Computed properties of NaIn3As2S2 (P-4m2)

This crystal was built from AgIn3As2S2 (P-4m2; itself a constructed crystal) by replacing Ag by Na.

We optimised the atoms and lattice with plane-wave PBEsol in GPAW, keeping the symmetry. We then ran the hybrid HSE06 (VASP) on the result. For comparison we relaxed it with the machine-learned potential PET-MAD-S 1.6 and r2SCAN (VASP).

Computing times, on virtual CPUs of a shared Intel Xeon server
Method | k-points | One run
PBEsol (GPAW) | 6×6×2 | 84 s on 2 CPUs
r2SCAN (VASP) | 6×6×2 | not given
TPSSh (VASP) | 3×3×1 | not given
HSE06 (VASP) | 3×3×1 | not given
PET-MAD-S 1.6 | n/a | under 1 s on 1 CPU
One run is the wall time to compute the 8-atom cell from scratch, at fixed geometry with those k-points, plus any analysis of its bands, orbitals and charges, which differs between methods.

The formation energy's elemental references include the S8 molecule.

Tetragonal, P-4m2 (No. 115), with a = 4.191 Å, c = 12.505 Å
S 2g (1/2, 0, 0.1409)
As 2g (0, 1/2, 0.3760)
Na 1a (0, 0, 0)
In 1d (0, 0, 1/2), 2f (1/2, 1/2, 0.2523)

Na has 4 S at 2.74 Å.

Property | Method and value
Band gap (eV) | PBEsol gives 0.31, HSE06 gives 1.22, r2SCAN gives 0.74
Formation energy (eV/atom) | PBEsol gives −0.510, PET-MAD-S 1.6 gives −0.709, r2SCAN gives −0.704
Volume per atom (Å³) | PBEsol gives 27.45, PET-MAD-S 1.6 gives 27.66, r2SCAN gives 27.78
Bulk modulus (GPa) | PBEsol gives 44, PET-MAD-S 1.6 gives 44
Harmonic-mean electron mass (m_e) | PBEsol gives 0.056, r2SCAN gives 0.101
Harmonic-mean hole mass (m_e) | PBEsol gives 0.14, r2SCAN gives 0.26
Shear modulus (GPa) | PBEsol gives 15, PET-MAD-S 1.6 gives 16
Debye temperature from elasticity (K) | PBEsol gives 208, PET-MAD-S 1.6 gives 212

In PBEsol the gap is direct; the valence edge is mainly As p and S p; the conduction edge is mainly In s and As s.

At 0 K, PBEsol finds no imaginary vibration at the zone centre.